Relaxed structures: TiMnTe4

Shear strain was applied to TiMnTe4 between [11-20] and [0001]. The strain is the decrease of the right angle between them, in hundredths of a radian. Only the atoms relaxed in the strained cells.

TiMnTe4 (P-3m1), spin-polarized, relaxed in LDA (VASP):
{"group": "P-3m1", "cell": {"a": 3.664, "c": 12.21}, "sites": [["Mn", "1a", 0, 0, 0], ["Te", "2d", "1/3", "2/3", 0.1227], ["Te", "2d", "1/3", "2/3", 0.6402], ["Ti", "1b", 0, 0, 0.5]]}

TiMnTe4 (P-3m1), +0.75% shear strain between [11-20] and [0001], spin-polarized, relaxed in r2SCAN+rVV10 (our DFT code):
{"group": "P-1", "cell": {"a": 3.834, "b": 3.834, "c": 12.779, "alpha": 90.21, "beta": 90.21, "gamma": 120.0}, "sites": [["Mn", "1a", 0, 0, 0], ["Te", "2i", 0.336, 0.6693, 0.1197], ["Te", "2i", 0.3362, 0.6696, 0.6309], ["Ti", "1b", 0, 0, 0.5]]}

TiMnTe4 (P-3m1), +0.75% shear strain between [11-20] and [0001], spin-polarized, relaxed in rVV10 (our DFT code):
{"group": "P-1", "cell": {"a": 3.852, "b": 3.852, "c": 12.741, "alpha": 90.21, "beta": 90.21, "gamma": 120.0}, "sites": [["Mn", "1a", 0, 0, 0], ["Te", "2i", 0.336, 0.6694, 0.12], ["Te", "2i", 0.3362, 0.6696, 0.634], ["Ti", "1b", 0, 0, 0.5]]}

TiMnTe4 (P-3m1), +0.75% shear strain between [11-20] and [0001], spin-polarized, relaxed in LDA (CP2K):
{"group": "P-1", "cell": {"a": 3.738, "b": 3.738, "c": 12.294, "alpha": 90.21, "beta": 90.21, "gamma": 120.0}, "sites": [["Mn", "1a", 0, 0, 0], ["Te", "2i", 0.336, 0.6694, 0.1222], ["Te", "2i", 0.3362, 0.6695, 0.6365], ["Ti", "1b", 0, 0, 0.5]]}

TiMnTe4 (P-3m1), +1.5% shear strain between [11-20] and [0001], spin-polarized, relaxed in r2SCAN+rVV10 (our DFT code):
{"group": "P-1", "cell": {"a": 3.834, "b": 3.834, "c": 12.779, "alpha": 90.43, "beta": 90.43, "gamma": 120.0}, "sites": [["Mn", "1a", 0, 0, 0], ["Te", "2i", 0.3386, 0.6719, 0.1198], ["Te", "2i", 0.3391, 0.6725, 0.6309], ["Ti", "1b", 0, 0, 0.5]]}

TiMnTe4 (P-3m1), +1.5% shear strain between [11-20] and [0001], spin-polarized, relaxed in rVV10 (our DFT code):
{"group": "P-1", "cell": {"a": 3.852, "b": 3.852, "c": 12.741, "alpha": 90.43, "beta": 90.43, "gamma": 120.0}, "sites": [["Mn", "1a", 0, 0, 0], ["Te", "2i", 0.3387, 0.6721, 0.12], ["Te", "2i", 0.3392, 0.6725, 0.634], ["Ti", "1b", 0, 0, 0.5]]}

TiMnTe4 (P-3m1), +1.5% shear strain between [11-20] and [0001], spin-polarized, relaxed in LDA (CP2K):
{"group": "P-1", "cell": {"a": 3.738, "b": 3.738, "c": 12.295, "alpha": 90.43, "beta": 90.43, "gamma": 120.0}, "sites": [["Mn", "1a", 0, 0, 0], ["Te", "2i", 0.3386, 0.672, 0.1222], ["Te", "2i", 0.3391, 0.6724, 0.6364], ["Ti", "1b", 0, 0, 0.5]]}

TiMnTe4 (P-3m1), +2.25% shear strain between [11-20] and [0001], spin-polarized, relaxed in r2SCAN+rVV10 (our DFT code):
{"group": "P-1", "cell": {"a": 3.834, "b": 3.834, "c": 12.78, "alpha": 90.64, "beta": 90.64, "gamma": 120.0}, "sites": [["Mn", "1a", 0, 0, 0], ["Te", "2i", 0.3412, 0.6745, 0.1198], ["Te", "2i", 0.3423, 0.6755, 0.6308], ["Ti", "1b", 0, 0, 0.5]]}

TiMnTe4 (P-3m1), +2.25% shear strain between [11-20] and [0001], spin-polarized, relaxed in rVV10 (our DFT code):
{"group": "P-1", "cell": {"a": 3.853, "b": 3.853, "c": 12.742, "alpha": 90.64, "beta": 90.64, "gamma": 120.0}, "sites": [["Mn", "1a", 0, 0, 0], ["Te", "2i", 0.3413, 0.6748, 0.12], ["Te", "2i", 0.3421, 0.6754, 0.634], ["Ti", "1b", 0, 0, 0.5]]}

TiMnTe4 (P-3m1), +2.25% shear strain between [11-20] and [0001], spin-polarized, relaxed in LDA (VASP):
{"group": "P-1", "cell": {"a": 3.663, "b": 3.663, "c": 12.217, "alpha": 90.64, "beta": 90.64, "gamma": 120.0}, "sites": [["Mn", "1a", 0, 0, 0], ["Te", "2i", 0.3411, 0.6743, 0.1227], ["Te", "2i", 0.3421, 0.6752, 0.6401], ["Ti", "1b", 0, 0, 0.5]]}
